Relaxed crystal structures

Sr4Fe3ReO12 (Im-3m), relaxed in r2SCAN+U:
{"group": "Im-3m", "cell": {"a": 7.89}, "sites": [["Sr", "8c", 0.25, 0.25, 0.25], ["Fe", "6b", 0, 0.5, 0.5], ["Re", "2a", 0, 0, 0], ["O", "12d", 0.25, 0, 0.5], ["O", "12e", 0.2357, 0, 0]]}

Sr2FeO3 (Immm), relaxed in r2SCAN+U:
{"group": "Immm", "cell": {"a": 3.533, "b": 3.942, "c": 12.936}, "sites": [["Sr", "4i", 0, 0, 0.3504], ["Fe", "2a", 0, 0, 0], ["O", "2d", 0, 0.5, 0], ["O", "4i", 0, 0, 0.1571]]}

Sr4FeO5 (Immm), relaxed in r2SCAN+U:
{"group": "Immm", "cell": {"a": 3.574, "b": 3.826, "c": 23.338}, "sites": [["Sr", "4i", 0, 0, 0.4153], ["Sr", "4i", 0, 0, 0.1955], ["Fe", "2a", 0, 0, 0], ["O", "2d", 0, 0.5, 0], ["O", "4i", 0, 0, 0.0885], ["O", "4i", 0, 0, 0.3054]]}

Sr9FeO10 (Pmmm), relaxed in r2SCAN+U:
{"group": "Pmmm", "cell": {"a": 3.609, "b": 3.741, "c": 24.603}, "sites": [["Sr", "2t", 0.5, 0.5, 0.0815], ["Sr", "2q", 0, 0, 0.1869], ["Sr", "2t", 0.5, 0.5, 0.2911], ["Sr", "2q", 0, 0, 0.3956], ["Sr", "1h", 0.5, 0.5, 0.5], ["Fe", "1a", 0, 0, 0], ["O", "1e", 0, 0.5, 0], ["O", "2q", 0, 0, 0.0852], ["O", "2t", 0.5, 0.5, 0.1862], ["O", "2q", 0, 0, 0.2913], ["O", "2t", 0.5, 0.5, 0.3955], ["O", "1c", 0, 0, 0.5]]}

Sr9FeO10 (C2/m), relaxed in r2SCAN+U:
{"group": "C2/m", "cell": {"a": 6.254, "b": 3.669, "c": 29.591, "beta": 94.67}, "sites": [["Sr", "2a", 0, 0, 0], ["Sr", "4i", 0.1146, 0, 0.3035], ["Sr", "4i", 0.257, 0, 0.7977], ["Sr", "4i", 0.3715, 0, 0.1012], ["Sr", "4i", 0.4875, 0, 0.4048], ["Fe", "2c", 0, 0, 0.5], ["O", "4i", 0.0573, 0, 0.1518], ["O", "4i", 0.17, 0, 0.4517], ["O", "4i", 0.2, 0, 0.6459], ["O", "4i", 0.3142, 0, 0.9494], ["O", "4i", 0.4287, 0, 0.2529]]}

Sr9ZnO10 (C2/m), no spin, relaxed in r2SCAN+U:
{"group": "C2/m", "cell": {"a": 6.326, "b": 3.671, "c": 29.69, "beta": 92.56}, "sites": [["Sr", "2a", 0, 0, 0], ["Sr", "4i", 0.0628, 0, 0.3006], ["Sr", "4i", 0.2915, 0, 0.7996], ["Sr", "4i", 0.3542, 0, 0.1002], ["Sr", "4i", 0.4177, 0, 0.401], ["Zn", "2c", 0, 0, 0.5], ["O", "4i", 0.0313, 0, 0.1503], ["O", "4i", 0.0969, 0, 0.4456], ["O", "4i", 0.2603, 0, 0.6493], ["O", "4i", 0.3229, 0, 0.9499], ["O", "4i", 0.3855, 0, 0.2505]]}

Sr9FeO10 (Cm), relaxed in r2SCAN+U:
{"group": "Cm", "cell": {"a": 6.394, "b": 3.59, "c": 29.701, "beta": 95.36}, "sites": [["Sr", "2a", 0, 0, 0], ["O", "2a", 0.6885, 0, 0.0529], ["Sr", "2a", 0.3778, 0, 0.101], ["O", "2a", 0.0663, 0, 0.1539], ["Sr", "2a", 0.7556, 0, 0.2019], ["O", "2a", 0.4443, 0, 0.2548], ["Sr", "2a", 0.1331, 0, 0.3029], ["O", "2a", 0.8232, 0, 0.3557], ["Sr", "2a", 0.5052, 0, 0.4039], ["O", "2a", 0.2229, 0, 0.4559], ["Fe", "2a", 0.7736, 0, 0.4926], ["O", "2a", 0.7994, 0, 0.5536], ["Sr", "2a", 0.4901, 0, 0.596], ["O", "2a", 0.177, 0, 0.6491], ["Sr", "2a", 0.8666, 0, 0.6971], ["O", "2a", 0.555, 0, 0.75], ["Sr", "2a", 0.2443, 0, 0.7981], ["O", "2a", 0.9328, 0, 0.851], ["Sr", "2a", 0.6222, 0, 0.899], ["O", "2a", 0.3107, 0, 0.9519]]}

Sr9FeO10 (R-3m), relaxed in r2SCAN+U:
{"group": "R-3m", "cell": {"a": 3.598, "c": 87.298}, "sites": [["Sr", "3a", 0, 0, 0], ["Sr", "6c", 0, 0, 0.1033], ["Sr", "6c", 0, 0, 0.1955], ["Sr", "6c", 0, 0, 0.2989], ["Sr", "6c", 0, 0, 0.4022], ["Fe", "3b", 0, 0, 0.5], ["O", "6c", 0, 0, 0.0517], ["O", "6c", 0, 0, 0.1546], ["O", "6c", 0, 0, 0.2472], ["O", "6c", 0, 0, 0.3506], ["O", "6c", 0, 0, 0.4539]]}
